Relaxed structures from a DFT study of the aqueous equilibrium C6H5N3 ⇌ C6H4N3⁻ + H⁺; ligand, in any protonation state: benzotriazole

They can include metastable forms and fragments. Learned potentials proposed many of the starting structures.

A dissolved species (6 C, 5 H and 3 N atoms, singlet), relaxed in B3LYP-D4 in a continuum of water:
14
pbc="F F F"
C -0.67 -0.644 -0.573
C -0.198 -1.597 0.351
C 0.716 -1.157 1.296
C 1.16 0.193 1.333
C 0.706 1.145 0.431
C -0.221 0.695 -0.524
N -0.89 1.287 -1.554
N -1.68 0.403 -2.183
N -1.564 -0.756 -1.614
H -0.543 -2.632 0.317
H 1.11 -1.86 2.033
H 1.883 0.487 2.099
H 1.047 2.181 0.459
H -0.856 2.255 -1.872

A dissolved species with 12 outer waters (6 C, 29 H, 3 N and 12 O atoms, singlet), relaxed in B3LYP-D4 in a continuum of water:
50
pbc="F F F"
C 0.87 0.382 3.327
C 0.847 0.97 4.607
C 1.352 2.256 4.711
C 1.869 2.953 3.583
C 1.902 2.386 2.318
C 1.39 1.081 2.214
N 1.236 0.209 1.179
N 0.667 -0.917 1.604
N 0.44 -0.843 2.881
H 0.448 0.432 5.469
H 1.355 2.756 5.682
H 2.253 3.966 3.723
H 2.298 2.918 1.452
H 1.421 0.341 0.161
O -0.63 3.782 -0.254
H -1.101 3.058 0.23
H -1.271 4.506 -0.313
O 0.346 2.823 -2.655
H -0.09 3.181 -1.845
H -0.328 2.272 -3.103
O -1.828 1.647 0.99
H -1.732 0.996 0.25
H -2.783 1.76 1.105
O 0.954 -1.037 -3.732
H 0.151 -0.498 -3.906
H 0.624 -1.877 -3.323
O -0.877 -2.531 -0.128
H -0.243 -2.08 0.48
H -1.484 -3.035 0.469
O 0.162 -3.357 -2.51
H -0.536 -3.833 -2.984
H -0.235 -3.121 -1.634
O -1.339 -0.012 -1.135
H -1.35 -0.952 -0.834
H -0.384 0.193 -1.213
O -2.409 -3.873 1.713
H -1.956 -3.554 2.535
H -3.32 -3.549 1.787
O 1.496 0.587 -1.541
H 1.449 -0.052 -2.291
H 1.199 1.448 -1.929
O -1.263 0.72 -3.78
H -2.058 0.695 -4.333
H -1.537 0.395 -2.891
O -1.062 -2.94 3.909
H -0.481 -2.194 3.596
H -0.453 -3.602 4.269
O 2.396 -1.556 -6.024
H 1.772 -1.922 -6.668
H 1.85 -1.379 -5.22

A dissolved species with 12 outer waters (6 C, 29 H, 3 N and 12 O atoms, singlet), relaxed in B3LYP-D4 in a continuum of water:
50
pbc="F F F"
C 1.635 -1.104 2.456
C 2.307 -2.17 3.085
C 2.817 -1.926 4.35
C 2.671 -0.661 4.986
C 2.013 0.398 4.38
C 1.495 0.149 3.096
N 0.804 0.904 2.197
N 0.538 0.188 1.108
N 1.022 -1.011 1.232
H 2.417 -3.138 2.593
H 3.347 -2.721 4.88
H 3.094 -0.525 5.984
H 1.9 1.367 4.866
H 0.44 1.893 2.25
O -4.043 -0.884 -0.769
H -4.78 -0.951 -1.395
H -3.233 -1.077 -1.303
O 2.202 -2.795 -2.785
H 3.071 -2.676 -2.374
H 1.558 -2.785 -2.034
O -0.69 1.163 -1.201
H -1.071 0.342 -1.609
H -0.248 0.835 -0.377
O -2.945 2.487 2.476
H -2.958 1.708 3.051
H -3.101 2.137 1.56
O -3.265 1.708 -0.104
H -2.359 1.641 -0.476
H -3.649 0.819 -0.29
O -1.668 -1.218 -2.086
H -1.547 -1.33 -3.062
H -1.01 -1.814 -1.656
O -0.288 3.885 -0.595
H -1.006 4.462 -0.896
H -0.512 2.998 -0.946
O 1.436 -0.758 -4.496
H 1.757 -1.457 -3.878
H 1.438 0.075 -3.967
O -1.196 -1.351 -4.773
H -0.221 -1.154 -4.735
H -1.261 -2.232 -5.172
O -0.343 3.382 2.148
H -1.279 3.113 2.316
H -0.325 3.622 1.192
O 1.329 1.599 -3.041
H 0.638 1.468 -2.347
H 2.143 1.792 -2.551
O 0.295 -2.698 -0.814
H 0.591 -2.142 -0.037
H 0.04 -3.556 -0.442

A dissolved species with 12 outer waters (6 C, 29 H, 3 N and 12 O atoms, singlet), relaxed in B3LYP-D4 in a continuum of water:
50
pbc="F F F"
C 2.237 -1.575 0.772
C 2.995 -2.343 1.678
C 4.039 -1.697 2.321
C 4.334 -0.325 2.081
C 3.598 0.443 1.192
C 2.54 -0.215 0.538
N 1.606 0.179 -0.371
N 0.795 -0.834 -0.668
N 1.148 -1.893 -0.001
H 2.763 -3.393 1.86
H 4.656 -2.248 3.034
H 5.167 0.133 2.618
H 3.821 1.495 1.008
H 1.435 1.131 -0.778
O -1.925 -4.359 -2.21
H -1.293 -4.38 -1.446
H -2.389 -5.209 -2.177
O -0.164 -4.327 -0.126
H -0.628 -4.417 0.721
H 0.293 -3.442 -0.076
O -3.51 -2.139 -1.791
H -2.986 -2.966 -1.921
H -3.745 -2.123 -0.835
O -2.542 0.492 0.93
H -1.734 0.434 1.497
H -2.225 0.323 0.008
O -2.437 3.212 0.636
H -3.206 3.709 0.952
H -2.628 2.257 0.819
O 1.051 2.706 -1.229
H 1.644 3.228 -1.817
H 0.136 2.753 -1.608
O 0.267 3.099 1.42
H -0.679 3.286 1.235
H 0.663 3.019 0.523
O -1.57 2.671 -1.995
H -1.954 2.982 -1.146
H -1.703 1.696 -1.969
O -4.085 -1.796 0.934
H -3.675 -2.466 1.5
H -3.526 -0.987 1.047
O -0.309 0.652 2.53
H 0.032 1.495 2.138
H 0.41 0.01 2.437
O -1.741 -0.072 -1.664
H -0.859 -0.449 -1.44
H -2.354 -0.839 -1.798
O 2.816 4.133 -2.806
H 2.789 3.872 -3.74
H 2.631 5.085 -2.816

A dissolved species (6 C, 4 H and 3 N atoms, charge -1, singlet), relaxed in B3LYP-D4 in a continuum of water:
13
pbc="F F F"
C 0.886 -0.724 -0.055
C 0.605 -0.183 -1.329
C -0.448 0.715 -1.424
C -1.22 1.082 -0.284
C -0.953 0.558 0.973
C 0.117 -0.358 1.082
N 0.629 -1.04 2.148
N 1.642 -1.769 1.681
N 1.831 -1.612 0.371
H 1.195 -0.462 -2.206
H -0.698 1.156 -2.393
H -2.04 1.794 -0.41
H -1.547 0.842 1.846

A dissolved species with 12 outer waters (6 C, 28 H, 3 N and 12 O atoms, charge -1, singlet), relaxed in B3LYP-D4 in a continuum of water:
49
pbc="F F F"
C -1.842 0.61 -1.936
C -2.343 0.468 -3.248
C -3.589 1.016 -3.506
C -4.335 1.693 -2.498
C -3.855 1.838 -1.207
C -2.586 1.283 -0.932
N -1.837 1.242 0.207
N -0.723 0.593 -0.085
N -0.679 0.198 -1.357
H -1.772 -0.053 -4.02
H -4.018 0.93 -4.507
H -5.313 2.106 -2.759
H -4.427 2.356 -0.435
O 4.122 0.148 3.604
H 3.806 -0.238 2.75
H 5.062 0.338 3.464
O 3.032 -1.698 -1.385
H 3.086 -1.418 -0.443
H 2.116 -2.052 -1.474
O 2.978 -0.667 1.241
H 2.774 0.241 0.92
H 2.085 -0.963 1.546
O -0.265 -3.488 0.872
H -1.207 -3.688 0.978
H -0.117 -2.661 1.392
O 1.892 1.79 0.35
H 2.132 1.639 -0.592
H 0.982 1.42 0.392
O -2.092 2.049 2.807
H -2.924 1.686 3.146
H -2.054 1.765 1.845
O 2.022 0.785 -2.279
H 1.081 0.566 -2.093
H 2.49 -0.051 -2.052
O 0.348 -1.061 1.934
H 0.006 -0.475 1.213
H 0.247 -0.505 2.748
O 0.099 0.784 3.947
H 0.869 1.349 3.698
H -0.688 1.258 3.586
O 0.35 -2.402 -1.61
H 0.017 -1.47 -1.542
H 0.092 -2.825 -0.755
O -1.238 -3.347 -3.658
H -0.786 -4.116 -4.034
H -0.65 -3.048 -2.922
O 2.343 2.263 3.146
H 3.036 1.602 3.371
H 2.272 2.209 2.172

A dissolved species with 12 outer waters (6 C, 28 H, 3 N and 12 O atoms, charge -1, singlet), relaxed in B3LYP-D4 in a continuum of water:
49
pbc="F F F"
C -1.38 0.182 -2.652
C -1.443 0.513 -4.023
C -2.263 1.574 -4.374
C -3.009 2.3 -3.402
C -2.954 1.982 -2.053
C -2.124 0.903 -1.685
N -1.832 0.349 -0.47
N -0.978 -0.641 -0.693
N -0.674 -0.773 -1.975
H -0.869 -0.042 -4.768
H -2.344 1.867 -5.424
H -3.64 3.128 -3.735
H -3.525 2.539 -1.307
O -1.215 2.786 3.004
H -0.663 2.745 2.187
H -1.421 3.722 3.144
O -2.872 0.636 2.104
H -2.533 0.551 1.172
H -2.43 1.439 2.45
O 1.788 1.275 -1.525
H 1.25 1.671 -0.805
H 1.221 0.57 -1.88
O 0.321 -1.936 1.346
H -0.18 -1.502 0.596
H 1.105 -2.34 0.908
O 0.095 0.838 4.577
H -0.456 0.062 4.313
H -0.363 1.6 4.163
O 1.612 0.297 2.295
H 1.139 -0.527 2.016
H 1.229 0.515 3.177
O 2.573 -2.682 -0.135
H 2.132 -2.682 -1.022
H 2.966 -1.779 -0.043
O 0.252 2.099 0.743
H -0.512 1.579 0.421
H 0.766 1.452 1.294
O -1.416 -1.255 3.504
H -0.79 -1.607 2.838
H -1.987 -0.63 2.991
O 1.266 -2.609 -2.553
H 0.833 -3.45 -2.762
H 0.518 -1.959 -2.391
O 3.501 -0.091 0.219
H 2.972 0.395 -0.456
H 3.033 0.107 1.055
O 4.418 -4.693 0.133
H 3.774 -3.952 0.006
H 5.113 -4.529 -0.521

A dissolved species with 12 outer waters (6 C, 28 H, 3 N and 12 O atoms, charge -1, singlet), relaxed in B3LYP-D4 in a continuum of water:
49
pbc="F F F"
C -1.327 2.061 -0.648
C -0.967 2.867 -1.748
C -1.855 3.869 -2.108
C -3.074 4.08 -1.402
C -3.436 3.293 -0.32
C -2.541 2.269 0.054
N -2.586 1.331 1.047
N -1.484 0.612 0.95
N -0.698 1.009 -0.044
H -0.033 2.703 -2.29
H -1.619 4.519 -2.954
H -3.737 4.885 -1.729
H -4.372 3.455 0.22
O 2.581 -3.186 1.552
H 1.72 -3.288 1.079
H 2.447 -2.348 2.059
O 2.054 1.032 0.79
H 2.531 0.541 0.084
H 1.119 1.045 0.48
O 3.348 0.296 -3.846
H 2.376 0.194 -3.997
H 3.765 -0.335 -4.453
O 0.058 -3.157 0.371
H 0.186 -2.463 -0.317
H -0.332 -2.669 1.134
O 0.607 0.051 -3.968
H 0.255 -0.557 -4.634
H 0.48 -0.41 -3.1
O 4.521 -2.73 -0.281
H 3.82 -2.948 0.392
H 4.534 -3.487 -0.886
O 3.2 -0.516 -1.206
H 3.398 -0.266 -2.138
H 3.743 -1.31 -0.98
O -2.98 -1.609 4.202
H -2.767 -1.357 5.113
H -3.455 -0.825 3.823
O 0.515 -1.08 -1.464
H 0.103 -0.338 -0.949
H 1.487 -0.948 -1.335
O -0.788 -1.541 2.478
H -1.065 -0.744 1.938
H -1.508 -1.647 3.142
O 1.877 -0.834 2.854
H 0.92 -1.071 2.839
H 1.965 -0.149 2.148
O -4.234 0.548 3.071
H -3.673 0.868 2.299
H -5.081 0.289 2.678

A dissolved species with 12 outer waters (6 C, 29 H, 3 N and 12 O atoms, singlet), relaxed in B3LYP-D4 in a continuum of water:
50
pbc="F F F"
C 0.557 -1.489 2.035
C 0.974 -2.695 2.634
C 1.871 -2.591 3.684
C 2.351 -1.33 4.139
C 1.948 -0.136 3.561
C 1.037 -0.243 2.495
N 0.428 0.664 1.683
N -0.348 0.044 0.796
N -0.292 -1.241 0.986
H 0.604 -3.659 2.28
H 2.225 -3.496 4.182
H 3.059 -1.308 4.97
H 2.316 0.831 3.906
H 0.565 1.705 1.636
O -4.222 1.259 -1.68
H -4.244 0.332 -2.04
H -4.783 1.238 -0.89
O -1.524 -3.076 -0.639
H -1.09 -3.927 -0.476
H -1.072 -2.421 -0.032
O -4.202 -1.268 -2.676
H -3.277 -1.477 -2.957
H -4.33 -1.838 -1.883
O 3.389 0.348 0.075
H 2.973 0.703 -0.75
H 4.225 -0.047 -0.214
O 3.673 2.552 1.674
H 3.637 1.749 1.093
H 4.33 3.132 1.263
O 2.166 1.411 -2.15
H 2.816 1.761 -2.778
H 1.634 2.194 -1.86
O -1.561 1.603 -1.23
H -2.542 1.508 -1.316
H -1.266 1.013 -0.496
O -1.579 -2.015 -3.227
H -1.008 -1.21 -3.238
H -1.457 -2.411 -2.336
O -4.256 -2.928 -0.427
H -4.472 -2.462 0.394
H -3.271 -3.021 -0.417
O -0.231 0.39 -3.312
H -0.77 0.846 -2.621
H 0.688 0.582 -3.032
O 1.037 3.337 1.468
H 0.864 3.474 0.509
H 2.009 3.171 1.531
O 0.47 3.384 -1.249
H -0.376 2.871 -1.294
H 0.327 4.186 -1.773

A dissolved species with 12 outer waters (6 C, 28 H, 3 N and 12 O atoms, charge -1, singlet), relaxed in B3LYP-D4 in a continuum of water:
49
pbc="F F F"
C 1.683 -1.988 1.081
C 2.781 -2.87 1.005
C 2.549 -4.191 1.355
C 1.264 -4.642 1.772
C 0.179 -3.782 1.85
C 0.404 -2.435 1.499
N -0.429 -1.351 1.456
N 0.303 -0.326 1.046
N 1.563 -0.653 0.809
H 3.765 -2.524 0.684
H 3.369 -4.912 1.311
H 1.137 -5.695 2.036
H -0.807 -4.128 2.169
O 1.851 0.391 -1.887
H 1.806 0.068 -0.959
H 1.566 1.34 -1.843
O -1.016 2.031 1.032
H -0.464 1.191 0.987
H -1.771 1.745 1.58
O -2.826 0.054 2.307
H -3.424 -0.004 1.531
H -2.067 -0.527 2.075
O -4.421 -0.12 -0.019
H -4.481 0.698 -0.579
H -5.317 -0.485 0.021
O 1.063 3.03 -1.844
H 1.235 3.286 -0.906
H 0.091 2.9 -1.876
O -1.669 2.273 -1.619
H -1.485 2.19 -0.648
H -1.432 1.385 -1.99
O 3.335 1.509 1.122
H 3.835 1.519 0.277
H 2.748 0.715 1.029
O 1.43 3.509 0.872
H 0.576 3.093 1.11
H 2.109 2.804 1.015
O -2.276 -1.726 -0.754
H -3.08 -1.195 -0.551
H -1.731 -1.646 0.058
O -0.897 -0.179 -2.588
H -1.326 -0.781 -1.932
H 0.053 -0.14 -2.349
O -4.383 2.146 -1.52
H -3.399 2.239 -1.623
H -4.721 2.017 -2.419
O 4.496 1.225 -1.467
H 4.619 2.049 -1.962
H 3.614 0.89 -1.752
